Relaxed structures from a DFT study of an O vacancy holding one H in amorphous Ga-Zn oxide (Ga:Zn = 5:1)

They can include metastable forms and reference structures, such as a clean host or a free molecule. Learned potentials proposed many of the starting structures, and made any amorphous part.

A periodic cell (Ga60HO101Zn12, charge +1), relaxed in r2SCAN:
174
Lattice="12.8299 0 0 0 12.8299 0 0 0 12.8299" pbc="T T T"
O 10.151 12.183 0
Ga 5.563 3.656 0.052
O 12.643 3.906 0.128
O 10.125 4.671 0.073
Ga 1.169 7.617 0.127
O 0.041 9.221 0.087
O 12.094 6.745 0.341
Ga 5.469 6.933 0.413
O 9.822 9.205 0.403
O 3.641 0.775 0.595
O 2.867 3.311 0.611
O 4.777 5.187 0.742
O 0.163 11.749 0.693
Ga 0.276 2.155 0.804
Ga 8.55 4.105 0.831
Ga 11.352 8.379 0.799
O 4.006 7.887 0.924
O 11.406 1.483 0.973
Ga 3.786 11.871 0.998
Ga 7.161 1.239 1.129
Ga 2.964 5.087 1.128
Ga 8.241 8.154 1.116
Ga 9.147 10.863 1.088
O 5.577 11.353 1.123
O 8.794 2.286 1.232
Ga 11.613 5.15 1.285
O 5.882 2.53 1.44
O 2.896 10.326 1.493
Ga 11.55 12.511 1.535
Ga 3.184 1.958 1.848
O 6.61 7.284 1.774
Zn 0.95 10.098 1.831
O 1.519 7.992 1.976
O 7.873 9.855 2.028
O 1.366 1.669 2.227
O 7.569 12.748 2.29
O 7.862 4.578 2.414
O 9.098 6.991 2.396
O 10.344 11.391 2.466
Zn 10.227 2.185 2.606
O 11.133 3.863 2.639
Zn 3.601 8.715 2.614
O 11.455 8.67 2.623
Ga 6.603 11.032 2.72
O 2.215 5.201 2.803
O 12.12 6.088 2.945
Ga 7.359 6.249 3.132
Ga 1.059 6.663 3.15
Zn 6.362 3.482 3.158
O 12.072 0.469 3.291
O 3.842 2.59 3.401
O 4.378 12.509 3.388
Ga 10.459 7.425 3.52
O 0.033 10.582 3.494
O 5.299 9.827 3.603
Ga 11.03 10.211 3.742
Ga 0.914 0.942 3.933
O 6.044 5.138 4.042
O 9.503 1.137 4.124
Ga 7.76 0.552 4.21
O 6.446 1.848 4.195
Zn 2.462 3.832 4.187
Ga 11.432 4.757 4.243
O 2.756 9.743 4.226
Ga 4.715 1.225 4.322
O 4.218 7.355 4.46
Ga 4.118 11.049 4.457
O 7.11 11.667 4.482
O 7.248 7.456 4.608
O 9.977 8.903 4.675
Ga 10.983 0.293 4.773
Ga 1.212 10.717 4.817
O 1.884 12.429 4.781
O 1.295 2.473 4.893
O 10.393 6.173 4.914
O 1.318 7.115 4.877
Ga 5.692 8.551 4.969
Ga 4.836 5.761 5.197
O 10.772 3.369 5.391
O 0.126 4.759 5.432
O 10.914 11.383 5.36
Ga 2.688 8.269 5.529
Ga 8.43 8.541 5.599
O 3.644 4.435 5.687
O 12.327 0.947 5.88
Ga 12.626 2.915 5.88
O 6.931 9.5 6.029
O 4.08 1.419 6.072
O 1.235 9.593 6.247
O 4.235 11.449 6.248
Ga 7.143 11.437 6.335
O 7.528 0.476 6.373
Ga 1.069 5.969 6.521
O 4.368 8.819 6.466
Zn 2.811 12.781 6.581
Ga 4.373 3.092 6.708
Ga 10.697 6.601 6.66
O 6.284 3.385 7.049
O 5.444 6.17 7.034
O 2.478 7.122 7.048
O 9.191 7.608 7.052
Ga 10.31 3.535 7.208
O 12.419 7.111 7.228
O 8.761 10.726 7.154
Ga 10.504 11.209 7.164
Ga 7.351 1.862 7.506
Ga 0.168 8.851 7.5
O 11.951 2.735 7.635
Ga 12.586 0.614 7.736
O 1.223 12.228 7.651
Ga 4.614 10.265 7.757
O 1.313 4.669 7.941
O 10.534 5.239 7.872
Ga 4.141 7.323 7.895
O 9.026 2.492 8.009
Ga 6.466 4.997 8.023
O 11.432 9.777 7.951
O 6.298 11.08 8.064
O 10.952 12.701 8.145
O 3.789 3.191 8.471
Ga 7.742 10.063 8.599
Ga 8.737 7.253 8.834
Ga 1.647 10.954 8.949
O 7.273 8.341 9.036
O 4.457 8.782 8.998
O 1.165 9.194 9.004
O 3.474 11.304 8.952
Zn 0.268 3.363 9.07
Ga 2.759 4.693 9.078
O 6.42 1.529 9.178
O 7.887 5.649 9.155
Zn 9.984 1.223 9.279
O 0.361 1.426 9.305
Zn 11.81 6.137 9.389
O 3.518 6.305 9.387
O 10.4 7.524 9.64
Ga 5.113 2.736 9.701
O 5.823 4.425 9.655
Ga 10.759 9.328 9.651
O 9.089 10.087 9.829
Zn 2.146 7.689 9.976
O 8.791 12.733 10.081
Zn 5.758 8.275 10.325
O 12.076 4.401 10.413
O 0.612 6.546 10.366
O 3.108 0.907 10.465
Ga 3.998 12.097 10.549
Ga 7.116 0.45 10.557
Ga 1.241 0.59 10.61
O 2.072 3.829 10.629
O 0.989 11.605 10.604
Ga 6.94 5.351 10.802
O 11.263 10.545 10.931
O 5.818 12.016 10.852
O 10.341 2.135 11
Ga 9.478 11.351 11.183
Ga 0.829 5.033 11.444
O 4.722 2.775 11.488
O 5.955 6.705 11.458
Ga 11.085 3.594 11.714
O 2.263 8.513 11.717
Ga 2.899 2.374 11.79
O 5.427 9.273 11.943
Ga 12.772 10.815 11.952
O 3.501 11.19 12.039
O 1.156 1.622 12.107
O 7.471 1.176 12.166
O 7.256 4.273 12.268
Ga 6.237 10.855 12.303
O 8.027 10.975 12.32
Zn 9.551 1.203 12.491
H 8.085 7.554 12.491
Ga 3.621 9.356 12.585
O 1.844 5.88 12.762

A periodic cell (Ga60HO101Zn12, charge +1), relaxed in HSE06:
174
Lattice="12.8299 0 0 0 12.8299 0 0 0 12.8299" pbc="T T T"
O 10.143 12.172 0
Ga 5.555 3.657 0.05
O 12.629 3.895 0.13
O 10.121 4.671 0.076
Ga 1.171 7.61 0.133
O 0.04 9.214 0.085
O 12.092 6.738 0.347
Ga 5.471 6.926 0.415
O 9.825 9.184 0.418
O 3.643 0.759 0.609
O 2.874 3.3 0.603
O 4.762 5.189 0.724
O 0.145 11.74 0.688
Ga 0.262 2.143 0.793
Ga 8.544 4.106 0.828
Ga 11.36 8.369 0.807
O 4.029 7.906 0.919
O 11.401 1.467 0.982
Ga 3.792 11.858 0.989
Ga 7.162 1.251 1.133
Ga 2.956 5.072 1.122
Ga 8.236 8.152 1.128
Ga 9.158 10.842 1.077
O 5.58 11.345 1.123
O 8.793 2.292 1.228
Ga 11.613 5.144 1.288
O 5.894 2.546 1.439
O 2.896 10.326 1.486
Ga 11.545 12.501 1.539
Ga 3.162 1.944 1.84
O 6.61 7.268 1.776
Zn 0.951 10.094 1.821
O 1.522 7.978 1.971
O 7.87 9.865 2.021
O 1.349 1.66 2.213
O 7.543 12.768 2.305
O 7.869 4.585 2.41
O 9.09 7 2.411
O 10.345 11.375 2.46
Zn 10.22 2.189 2.61
O 11.122 3.871 2.645
Zn 3.62 8.734 2.606
O 11.457 8.661 2.627
Ga 6.607 11.042 2.723
O 2.221 5.191 2.797
O 12.134 6.076 2.941
Ga 7.36 6.249 3.138
Ga 1.068 6.652 3.146
Zn 6.383 3.483 3.165
O 12.066 0.457 3.296
O 3.823 2.564 3.392
O 4.382 12.501 3.416
Ga 10.453 7.432 3.524
O 0.036 10.569 3.49
O 5.311 9.827 3.613
Ga 11.036 10.21 3.741
Ga 0.904 0.944 3.924
O 9.5 1.128 4.13
O 6.061 5.137 4.056
Ga 7.752 0.56 4.215
O 6.439 1.853 4.206
Zn 2.472 3.821 4.189
Ga 11.436 4.764 4.243
O 2.769 9.746 4.23
Ga 4.712 1.225 4.322
O 4.234 7.351 4.473
Ga 4.136 11.041 4.473
O 7.106 11.677 4.488
O 7.247 7.454 4.616
O 9.971 8.909 4.668
Ga 10.982 0.29 4.777
Ga 1.221 10.714 4.804
O 1.86 12.433 4.781
O 1.261 2.481 4.871
O 10.412 6.186 4.913
O 1.342 7.097 4.869
Ga 5.698 8.552 4.978
Ga 4.848 5.76 5.201
O 10.767 3.384 5.397
O 0.116 4.763 5.442
O 10.916 11.383 5.36
Ga 2.696 8.264 5.521
Ga 8.432 8.535 5.594
O 3.667 4.424 5.679
O 12.311 0.955 5.891
Ga 12.611 2.919 5.879
O 6.946 9.503 6.025
O 4.072 1.428 6.068
O 1.224 9.582 6.222
O 4.22 11.443 6.26
Ga 7.155 11.443 6.335
O 7.519 0.483 6.38
Ga 1.067 5.976 6.519
O 4.373 8.823 6.46
Zn 2.804 12.78 6.569
Ga 4.381 3.09 6.713
Ga 10.705 6.604 6.659
O 5.443 6.166 7.04
O 2.483 7.124 7.039
O 9.199 7.608 7.046
O 6.285 3.386 7.066
Ga 10.309 3.544 7.21
O 12.422 7.122 7.215
O 8.767 10.739 7.15
Ga 10.51 11.209 7.163
Ga 7.357 1.866 7.513
Ga 0.172 8.859 7.491
O 11.947 2.747 7.634
Ga 12.588 0.606 7.736
O 1.224 12.226 7.66
Ga 4.617 10.263 7.759
O 1.32 4.674 7.937
O 10.525 5.248 7.87
Ga 4.138 7.324 7.888
O 9.03 2.495 8.005
Ga 6.463 5 8.028
O 11.436 9.779 7.953
O 6.303 11.072 8.053
O 10.958 12.697 8.146
O 3.802 3.202 8.474
Ga 7.748 10.059 8.58
Ga 8.74 7.247 8.823
O 7.294 8.346 9.036
O 4.476 8.775 8.982
O 1.174 9.202 8.986
Ga 1.652 10.959 8.958
O 3.477 11.293 8.968
Zn 0.267 3.367 9.063
Ga 2.759 4.696 9.073
O 6.429 1.542 9.19
O 7.88 5.654 9.156
Zn 9.986 1.228 9.283
O 0.368 1.427 9.293
Zn 11.792 6.141 9.41
O 3.507 6.308 9.375
O 10.391 7.534 9.637
Ga 10.75 9.336 9.643
Ga 5.124 2.749 9.703
O 5.827 4.434 9.66
O 9.092 10.11 9.808
Zn 2.133 7.689 9.979
O 8.794 12.749 10.102
Zn 5.772 8.279 10.322
O 12.076 4.401 10.418
O 0.604 6.543 10.369
O 3.099 0.901 10.473
Ga 7.117 0.458 10.566
Ga 1.236 0.591 10.605
O 2.07 3.836 10.624
O 0.973 11.61 10.604
Ga 3.998 12.099 10.556
Ga 6.941 5.356 10.806
O 11.253 10.533 10.937
O 5.815 12.033 10.864
O 10.347 2.143 11.011
Ga 9.473 11.352 11.179
Ga 0.827 5.035 11.439
O 4.717 2.781 11.483
O 5.97 6.712 11.465
Ga 11.082 3.604 11.717
O 2.266 8.497 11.726
Ga 2.891 2.383 11.775
O 5.421 9.294 11.919
Ga 12.758 10.81 11.951
O 3.498 11.186 12.036
O 1.154 1.624 12.1
O 7.471 1.168 12.178
O 7.249 4.276 12.269
Ga 6.242 10.859 12.303
O 8.03 10.958 12.313
Zn 9.552 1.198 12.491
H 8.07 7.563 12.499
Ga 3.626 9.353 12.574
O 1.829 5.867 12.768
